Relaxed structures: Pm-3m CuAu3(100) on Fm-3m Au(100)

1 cell of CuAu3(100) on 2 of Au(100), with [001] along [001]; the film is strained by +2.8% and +2.8% in the plane and −4.2% along its normal. The learned potential PET-MAD placed the film on the substrate, for up to three pairs of terminations. DFT then relaxed up to 6 Å on each side of the interface, with the rest of the substrate held and the rest of the film rigid, and the same atoms of each slab alone.

The interface (21 Au and 3 Cu atoms), relaxed in r2SCAN+rVV10:
24
Lattice="2.9074 2.9074 0 -2.9074 2.9074 0 0 0 35.84" pbc="T T F"
Au -1.451 4.355 7.064
Au 1.456 4.355 7.064
Au 0.001 2.9 9.101
Au 0.001 5.807 9.101
Au -1.447 1.457 11.169
Au -1.447 4.364 11.169
Au 0.004 0.006 13.226
Au 0.004 2.914 13.233
Au -1.448 1.459 15.3
Au 1.456 1.459 15.277
Au 0 0.006 17.355
Au -0.001 2.916 17.355
Cu 1.448 1.468 19.239
Au -1.453 1.459 19.263
Au -0.001 0.003 21.168
Au -0.003 2.912 21.168
Au -1.456 1.456 23.075
Cu 1.448 1.459 23.075
Au -0.003 2.908 24.984
Au 2.906 2.908 24.983
Cu 1.456 1.457 26.941
Au 1.453 4.359 26.889
Au -2.902 2.909 28.775
Au 0.002 2.907 28.776

The strained slab of Pm-3m CuAu3(100) alone (9 Au and 3 Cu atoms), relaxed in r2SCAN+rVV10:
12
Lattice="2.9074 2.9074 0 -2.9074 2.9074 0 0 0 23.04" pbc="T T F"
Au 1.453 4.361 6.763
Cu 1.453 1.453 6.997
Au -0.001 2.907 8.709
Au 2.906 2.907 8.709
Cu 1.452 1.454 10.592
Au 1.452 4.361 10.611
Au -0.003 2.908 12.524
Au 2.906 2.908 12.522
Au 1.453 4.359 14.429
Cu 1.456 1.457 14.48
Au -2.902 2.909 16.315
Au 0.002 2.907 16.316

The interface (21 Au and 3 Cu atoms), relaxed in r2SCAN+rVV10:
24
Lattice="2.9074 2.9074 0 -2.9074 2.9074 0 0 0 35.84" pbc="T T F"
Au -1.451 4.355 6.94
Au 1.456 4.355 6.94
Au 0.001 2.9 8.977
Au 0.001 5.807 8.977
Au -1.447 1.457 11.044
Au -1.447 4.364 11.044
Au -2.901 2.911 13.1
Au 0.006 2.911 13.093
Au -1.449 1.455 15.145
Au -1.449 4.362 15.145
Au -2.904 2.906 17.223
Au 0.005 2.906 17.188
Au -1.45 1.452 19.259
Au -1.45 4.357 19.259
Cu 0.005 2.906 21.15
Au 0.001 5.811 21.167
Au -1.454 4.357 23.061
Au 1.454 4.356 23.061
Cu -0.004 2.904 24.986
Au 0.001 5.81 24.967
Au -1.449 1.449 26.903
Au -1.452 4.356 26.903
Cu 0.007 2.906 28.625
Au 0.003 5.807 28.86

The strained slab of Pm-3m CuAu3(100) alone (9 Au and 3 Cu atoms), relaxed in r2SCAN+rVV10:
12
Lattice="2.9074 2.9074 0 -2.9074 2.9074 0 0 0 23.04" pbc="T T F"
Au -1.455 4.354 6.75
Au 1.453 4.354 6.75
Cu -0.001 2.901 8.609
Au -0.001 5.808 8.627
Au -1.457 4.356 10.509
Au 1.451 4.354 10.509
Cu -0.006 2.902 12.441
Au -0.001 5.808 12.422
Au -1.455 4.354 14.358
Au 1.456 4.355 14.358
Cu 0.004 2.904 16.08
Au 0.001 5.805 16.315
